Relaxed surfaces of CoAl2Ta3Sc9Nb9O48 (P1)

Miller indices refer to the conventional cell with roughly a = 6.9 Å, b = 11.3 Å, c = 10.8 Å, alpha = 90.1°, beta = 105.2°, gamma = 90.0°. A slab's termination, or an adsorbate's site, needn't be the most stable one. Unless it was free, the lattice is the bulk crystal's, which may come from another functional.

A (010) slab with H added as an adsorbate (2 Al, 1 Co, 1 H, 9 Nb, 48 O, 9 Sc and 3 Ta atoms, net moment 3 μB), relaxed in r2SCAN with the first 24 atoms held:
73
Lattice="6.9072 0 0 -2.8033 10.4073 0 0 0 25.0151" pbc="T T F"
O 1.09 2.744 6.249
O -2.121 9.393 6.225
O 1.588 9.669 6.221
O 4.411 2.464 6.251
O 1.183 5.924 6.253
O 4.782 6.2 6.256
Co -0.264 9.54 6.695
Al 6.202 2.599 6.79
Al 2.984 6.062 6.799
Ta 2.75 2.616 7.185
Ta -0.47 6.047 7.189
Ta 3.187 9.532 7.23
O 2.362 0.723 7.666
O 6.368 1.049 7.668
O -0.857 4.138 7.676
O 3.138 4.523 7.667
O 2.812 7.615 7.667
O -0.088 7.938 7.682
O 4.067 2.494 8.914
O 1.441 2.724 8.912
O 0.844 5.926 8.926
O 5.106 6.171 8.923
O -2.378 9.433 8.928
O 1.848 9.645 8.926
Nb 0.993 0.85 9.233
Nb 1.28 7.813 9.239
Nb 4.59 4.331 9.326
Sc 4.454 0.873 10.06
Sc 1.127 4.321 10.079
Sc 4.747 7.797 10.055
O 2.396 0.507 10.478
O 6.46 1.241 10.52
O -0.91 3.974 10.55
O 3.165 4.712 10.508
O 2.738 7.425 10.502
O -0.114 8.16 10.487
O 4.219 2.233 11.783
O 1.317 2.967 11.799
O 0.939 5.716 11.841
O 4.997 6.423 11.846
O -2.314 9.203 11.798
O 1.756 9.862 11.858
Sc -0.283 9.551 12.046
Sc 2.96 6.132 12.136
Sc -0.674 2.537 12.171
Nb 2.774 2.598 12.885
Nb -0.494 5.986 12.959
Nb 3.202 9.538 12.971
O 2.376 0.731 13.377
O 3.153 4.471 13.383
O -0.052 7.94 13.427
O 6.156 0.983 13.609
O -0.721 4.171 13.572
O 2.952 7.689 13.589
O 4.101 2.541 14.582
O 1.384 2.644 14.581
O 4.911 6.116 14.637
O -2.176 9.48 14.556
O 0.822 5.997 14.694
O 1.862 9.53 14.85
Nb 0.914 7.883 15.146
Nb 1.288 0.806 15.213
Nb 4.256 4.36 15.198
Sc 4.349 7.791 15.412
Sc 4.867 0.98 15.495
Sc 0.668 4.203 15.487
O 2.811 0.692 16.191
O 2.732 4.607 16.209
O -0.541 8.014 16.198
O -0.197 1.061 16.329
O 5.737 4.034 16.3
O 2.532 7.362 16.388
H 2.526 6.402 16.601

A (010) slab with H added as an adsorbate (2 Al, 1 Co, 1 H, 9 Nb, 48 O, 9 Sc and 3 Ta atoms, net moment 3 μB), relaxed in r2SCAN with the first 24 atoms held:
73
Lattice="6.9072 0 0 -2.8033 10.4073 0 0 0 25.0151" pbc="T T F"
O 2.403 0.693 6.236
O 6.35 1.027 6.229
O -0.841 4.166 6.221
O 3.102 4.5 6.224
O 2.836 7.64 6.227
O -0.126 7.974 6.225
Sc 4.379 0.863 6.786
Sc 1.13 4.331 6.783
Sc -2.099 7.806 6.783
Nb 0.921 0.86 7.333
Nb 4.585 4.336 7.322
Nb 1.354 7.804 7.325
O 4.185 2.475 7.86
O 1.32 2.723 7.864
O 0.949 5.944 7.856
O 4.993 6.195 7.858
O -2.286 9.41 7.869
O 1.755 9.661 7.865
O 2.309 0.739 9.08
O 6.42 0.989 9.067
O -0.919 4.206 9.053
O 3.195 4.464 9.06
O 2.75 7.672 9.07
O -0.042 7.931 9.067
Nb 2.762 2.601 9.534
Nb -0.488 6.068 9.529
Nb 3.183 9.535 9.525
Sc -0.688 2.595 10.299
Sc 2.963 6.067 10.293
Sc -0.265 9.539 10.313
O 4.188 2.232 10.689
O 1.336 2.976 10.683
O 0.937 5.702 10.681
O 4.994 6.442 10.686
O -2.298 9.173 10.688
O 1.766 9.898 10.693
O 2.359 0.491 12.022
O 6.417 1.248 12.027
O -0.89 3.972 11.992
O 3.164 4.707 11.982
O 2.758 7.425 12.022
O -0.097 8.181 12.048
Sc 4.398 0.835 12.397
Sc 1.136 4.337 12.4
Sc 4.774 7.843 12.373
Nb 4.573 4.284 13.133
Nb 0.94 0.849 13.206
Nb 1.345 7.815 13.2
O 4.092 2.493 13.59
O 1.42 2.725 13.604
O 0.837 5.954 13.61
O 5.059 6.184 13.613
O -2.357 9.43 13.621
O 1.816 9.637 13.625
O 6.373 1.066 14.848
O -0.871 4.147 14.802
O 3.124 4.523 14.77
O 2.341 0.77 14.864
O 2.764 7.608 14.853
O -0.064 7.886 14.945
Ta -0.635 6.108 15.209
Ta 2.73 2.594 15.313
Ta 3.178 9.553 15.392
Al 2.998 6.059 15.626
Al 6.179 2.609 15.686
Co -0.273 9.561 15.977
O 4.389 2.508 16.242
O 4.717 6.192 16.248
O 1.07 2.891 16.279
O 1.234 5.725 16.31
O -2.215 9.384 16.41
O 1.669 9.708 16.418
H 1.192 4.767 16.541

A (010) slab with H added as an adsorbate (2 Al, 1 Co, 1 H, 9 Nb, 48 O, 9 Sc and 3 Ta atoms, net moment 3 μB), relaxed in r2SCAN with the first 24 atoms held:
73
Lattice="6.9072 0 0 -2.8033 10.4073 0 0 0 25.0151" pbc="T T F"
O 2.403 0.693 6.236
O 6.35 1.027 6.229
O -0.841 4.166 6.221
O 3.102 4.5 6.224
O 2.836 7.64 6.227
O -0.126 7.974 6.225
Sc 4.379 0.863 6.786
Sc 1.13 4.331 6.783
Sc -2.099 7.806 6.783
Nb 0.921 0.86 7.333
Nb 4.585 4.336 7.322
Nb 1.354 7.804 7.325
O 4.185 2.475 7.86
O 1.32 2.723 7.864
O 0.949 5.944 7.856
O 4.993 6.195 7.858
O -2.286 9.41 7.869
O 1.755 9.661 7.865
O 2.309 0.739 9.08
O 6.42 0.989 9.067
O -0.919 4.206 9.053
O 3.195 4.464 9.06
O 2.75 7.672 9.07
O -0.042 7.931 9.067
Nb 2.757 2.598 9.541
Nb -0.488 6.067 9.519
Nb 3.185 9.539 9.531
Sc -0.69 2.596 10.313
Sc 2.945 6.055 10.274
Sc -0.249 9.547 10.317
O 4.185 2.235 10.694
O 1.334 2.987 10.69
O 0.922 5.706 10.691
O 4.982 6.426 10.67
O -2.285 9.173 10.679
O 1.776 9.908 10.703
O 2.367 0.498 12.021
O 6.429 1.225 12.035
O -0.908 3.969 12.016
O 3.137 4.729 11.993
O 2.765 7.437 11.973
O -0.085 8.189 12.042
Sc 4.789 7.793 12.317
Sc 4.4 0.876 12.436
Sc 1.111 4.357 12.42
Nb 0.96 0.848 13.214
Nb 4.55 4.345 13.154
Nb 1.387 7.824 13.162
O 4.077 2.533 13.606
O 1.401 2.722 13.6
O 0.818 6.012 13.628
O 5.072 6.19 13.611
O -2.276 9.37 13.649
O 1.847 9.641 13.618
H -1.026 8.484 14.445
O 2.362 0.767 14.842
O 6.343 1.049 14.815
O -0.879 4.148 14.838
O 3.067 4.55 14.801
O 2.745 7.632 14.844
O -0.244 8.041 14.863
Ta 2.699 2.623 15.336
Ta -0.562 6.016 15.331
Ta 3.178 9.558 15.399
Al 6.162 2.58 15.706
Al 2.898 6.081 15.691
Co -0.239 9.694 16.141
O 4.372 2.498 16.255
O 1.043 2.761 16.271
O 1.09 5.979 16.256
O 4.699 6.185 16.255
O -2.201 9.441 16.416
O 1.687 9.735 16.451

A (010) slab with H added as an adsorbate (2 Al, 1 Co, 1 H, 9 Nb, 48 O, 9 Sc and 3 Ta atoms, net moment 3 μB), relaxed in r2SCAN with the first 24 atoms held:
73
Lattice="6.9072 0 0 -2.8033 10.4073 0 0 0 25.0151" pbc="T T F"
O 2.403 0.693 6.236
O 6.35 1.027 6.229
O -0.841 4.166 6.221
O 3.102 4.5 6.224
O 2.836 7.64 6.227
O -0.126 7.974 6.225
Sc 4.379 0.863 6.786
Sc 1.13 4.331 6.783
Sc -2.099 7.806 6.783
Nb 0.921 0.86 7.333
Nb 4.585 4.336 7.322
Nb 1.354 7.804 7.325
O 4.185 2.475 7.86
O 1.32 2.723 7.864
O 0.949 5.944 7.856
O 4.993 6.195 7.858
O -2.286 9.41 7.869
O 1.755 9.661 7.865
O 2.309 0.739 9.08
O 6.42 0.989 9.067
O -0.919 4.206 9.053
O 3.195 4.464 9.06
O 2.75 7.672 9.07
O -0.042 7.931 9.067
Nb 2.762 2.604 9.532
Nb -0.496 6.069 9.533
Nb 3.191 9.531 9.534
Sc -0.69 2.605 10.294
Sc 2.961 6.071 10.312
Sc -0.261 9.526 10.281
O 4.191 2.231 10.686
O 1.333 2.963 10.687
O 0.931 5.7 10.681
O 4.991 6.452 10.689
O -2.298 9.19 10.705
O 1.773 9.902 10.697
O 2.396 0.499 11.97
O -0.905 3.965 11.987
O 3.148 4.694 11.992
O 2.749 7.437 12.032
O -0.108 8.194 11.992
O 6.418 1.269 12.074
Sc 4.42 0.865 12.39
Sc 1.121 4.338 12.399
Sc 4.768 7.823 12.429
Nb 1.018 0.842 13.135
Nb 4.576 4.322 13.151
Nb 1.285 7.812 13.176
O 4.117 2.477 13.645
O 1.416 2.715 13.603
O 0.82 5.964 13.582
O 5.048 6.156 13.59
O -2.391 9.495 13.625
O 1.827 9.66 13.653
O -0.883 4.175 14.803
O 3.068 4.516 14.796
O 2.778 7.556 14.829
O -0.148 7.931 14.778
O 2.26 0.765 14.873
O 6.437 1.091 15.104
Ta 2.681 2.635 15.34
Ta -0.512 6.098 15.318
Ta 3.063 9.403 15.39
H 0.384 0.937 15.572
Al 2.936 6.027 15.716
Al 6.1 2.743 15.803
Co -0.337 9.501 15.935
O 4.342 2.545 16.302
O 1.029 2.812 16.294
O 1.139 5.92 16.259
O 4.731 6.175 16.256
O -2.288 9.37 16.376
O 1.586 9.612 16.434

A (010) slab with H added as an adsorbate (2 Al, 1 Co, 1 H, 9 Nb, 48 O, 9 Sc and 3 Ta atoms, net moment 3 μB), relaxed in r2SCAN with the first 24 atoms held:
73
Lattice="6.9072 0 0 -2.8033 10.4073 0 0 0 25.0151" pbc="T T F"
O 2.403 0.693 6.236
O 6.35 1.027 6.229
O -0.841 4.166 6.221
O 3.102 4.5 6.224
O 2.836 7.64 6.227
O -0.126 7.974 6.225
Sc 4.379 0.863 6.786
Sc 1.13 4.331 6.783
Sc -2.099 7.806 6.783
Nb 0.921 0.86 7.333
Nb 4.585 4.336 7.322
Nb 1.354 7.804 7.325
O 4.185 2.475 7.86
O 1.32 2.723 7.864
O 0.949 5.944 7.856
O 4.993 6.195 7.858
O -2.286 9.41 7.869
O 1.755 9.661 7.865
O 2.309 0.739 9.08
O 6.42 0.989 9.067
O -0.919 4.206 9.053
O 3.195 4.464 9.06
O 2.75 7.672 9.07
O -0.042 7.931 9.067
Nb 2.76 2.6 9.533
Nb -0.492 6.071 9.517
Nb 3.187 9.534 9.539
Sc -0.698 2.593 10.289
Sc 2.967 6.073 10.306
Sc -0.26 9.535 10.311
O 4.182 2.233 10.691
O 1.33 2.974 10.68
O 0.938 5.706 10.673
O 4.995 6.431 10.685
O -2.296 9.167 10.696
O 1.769 9.908 10.697
O 2.366 0.502 12.009
O 6.422 1.246 12.003
O -0.9 3.964 11.992
O 3.153 4.714 12.029
O 2.761 7.411 12.044
O -0.088 8.167 12.011
Sc 1.117 4.373 12.348
Sc 4.397 0.866 12.422
Sc 4.789 7.776 12.398
Nb 0.928 0.799 13.166
Nb 4.602 4.335 13.163
Nb 1.313 7.807 13.208
O 4.083 2.516 13.617
O 1.389 2.755 13.608
O 0.851 5.928 13.623
O 5.073 6.158 13.623
O -2.361 9.421 13.596
O 1.817 9.632 13.611
O 2.348 0.768 14.808
O 6.366 1.053 14.769
O -0.903 4.138 14.84
O -0.095 7.914 14.837
O 3.145 4.499 14.924
O 2.786 7.629 14.888
Ta 2.561 2.638 15.208
Ta -0.468 6.077 15.351
Ta 3.174 9.537 15.357
Al 6.209 2.584 15.622
Al 2.982 6.084 15.746
Co -0.29 9.545 15.9
O 4.454 2.283 16.308
O 1.019 2.756 16.254
O 1.182 5.91 16.293
O 4.776 6.2 16.283
O -2.221 9.422 16.378
O 1.668 9.886 16.391
H 4.428 1.326 16.56

A (010) slab with H added as an adsorbate (2 Al, 1 Co, 1 H, 9 Nb, 48 O, 9 Sc and 3 Ta atoms, net moment 3 μB), relaxed in r2SCAN with the first 24 atoms held:
73
Lattice="6.9072 0 0 -2.8033 10.4073 0 0 0 25.0151" pbc="T T F"
O 2.403 0.693 6.236
O 6.35 1.027 6.229
O -0.841 4.166 6.221
O 3.102 4.5 6.224
O 2.836 7.64 6.227
O -0.126 7.974 6.225
Sc 4.379 0.863 6.786
Sc 1.13 4.331 6.783
Sc -2.099 7.806 6.783
Nb 0.921 0.86 7.333
Nb 4.585 4.336 7.322
Nb 1.354 7.804 7.325
O 4.185 2.475 7.86
O 1.32 2.723 7.864
O 0.949 5.944 7.856
O 4.993 6.195 7.858
O -2.286 9.41 7.869
O 1.755 9.661 7.865
O 2.309 0.739 9.08
O 6.42 0.989 9.067
O -0.919 4.206 9.053
O 3.195 4.464 9.06
O 2.75 7.672 9.07
O -0.042 7.931 9.067
Nb 2.759 2.602 9.524
Nb -0.488 6.069 9.53
Nb 3.186 9.533 9.537
Sc -0.694 2.598 10.302
Sc 2.972 6.07 10.304
Sc -0.269 9.533 10.299
O 4.184 2.234 10.687
O 1.331 2.965 10.68
O 0.941 5.703 10.68
O 5 6.441 10.69
O -2.301 9.173 10.698
O 1.764 9.906 10.697
O 2.359 0.5 11.999
O -0.896 3.959 12.003
O 3.16 4.705 11.997
O 2.767 7.427 12.024
O -0.088 8.176 11.995
O 6.408 1.26 12.06
Sc 4.386 0.889 12.383
Sc 1.135 4.314 12.377
Sc 4.788 7.809 12.423
Nb 0.972 0.859 13.192
Nb 4.581 4.328 13.162
Nb 1.308 7.769 13.169
O 4.096 2.501 13.62
O 1.406 2.732 13.617
O 0.85 5.934 13.593
O 5.079 6.157 13.609
O -2.36 9.453 13.617
O 1.812 9.649 13.625
O 2.329 0.765 14.831
O 3.121 4.533 14.828
O 2.788 7.624 14.819
O -0.105 7.907 14.779
O 6.372 1.029 14.938
O -0.877 4.158 14.855
Ta 2.713 2.622 15.346
Ta -0.474 6.063 15.316
Ta 3.04 9.578 15.26
Al 6.174 2.618 15.74
Al 2.956 6.078 15.679
Co -0.263 9.531 15.822
O 4.378 2.489 16.277
O 1.065 2.769 16.29
O 1.172 5.936 16.257
O 4.752 6.304 16.27
O -2.236 9.14 16.399
O 1.623 9.705 16.37
H 4.694 8.18 16.609

A (010) slab (2 Al, 1 Co, 9 Nb, 48 O, 9 Sc and 3 Ta atoms, net moment 4 μB), relaxed in r2SCAN with the first 24 atoms held:
72
Lattice="6.9072 0 0 -2.8033 10.4073 0 0 0 25.0151" pbc="T T F"
O 2.403 0.693 6.236
O 6.35 1.027 6.229
O -0.841 4.166 6.221
O 3.102 4.5 6.224
O 2.836 7.64 6.227
O -0.126 7.974 6.225
Sc 4.379 0.863 6.786
Sc 1.13 4.331 6.783
Sc -2.099 7.806 6.783
Nb 0.921 0.86 7.333
Nb 4.585 4.336 7.322
Nb 1.354 7.804 7.325
O 4.185 2.475 7.86
O 1.32 2.723 7.864
O 0.949 5.944 7.856
O 4.993 6.195 7.858
O -2.286 9.41 7.869
O 1.755 9.661 7.865
O 2.309 0.739 9.08
O 6.42 0.989 9.067
O -0.919 4.206 9.053
O 3.195 4.464 9.06
O 2.75 7.672 9.07
O -0.042 7.931 9.067
Nb 2.757 2.602 9.531
Nb -0.485 6.068 9.528
Nb 3.186 9.534 9.537
Sc -0.697 2.601 10.294
Sc 2.97 6.067 10.3
Sc -0.267 9.535 10.298
O 4.181 2.233 10.69
O 1.332 2.971 10.687
O 0.939 5.701 10.686
O 5 6.437 10.688
O -2.297 9.17 10.696
O 1.763 9.904 10.695
O 2.353 0.491 12.005
O 6.403 1.247 12.016
O -0.891 3.959 12.001
O 3.161 4.711 12.005
O 2.776 7.423 12.018
O -0.081 8.178 12.005
Sc 4.38 0.869 12.404
Sc 1.135 4.334 12.398
Sc 4.8 7.8 12.405
Nb 0.936 0.866 13.164
Nb 4.59 4.334 13.16
Nb 1.337 7.803 13.166
O 4.092 2.505 13.611
O 1.418 2.705 13.607
O 0.856 5.964 13.607
O 5.089 6.163 13.611
O -2.38 9.442 13.61
O 1.85 9.635 13.609
O 2.38 0.721 14.821
O 6.358 1.043 14.843
O -0.843 4.145 14.826
O 3.117 4.523 14.828
O 2.824 7.626 14.843
O -0.107 7.947 14.82
Ta 2.747 2.615 15.332
Ta -0.474 6.053 15.332
Ta 3.188 9.539 15.301
Al 6.202 2.599 15.703
Al 2.978 6.069 15.703
Co -0.268 9.538 15.826
O 4.406 2.474 16.261
O 1.092 2.735 16.265
O 1.181 5.933 16.265
O 4.774 6.194 16.261
O -2.111 9.405 16.305
O 1.582 9.672 16.303
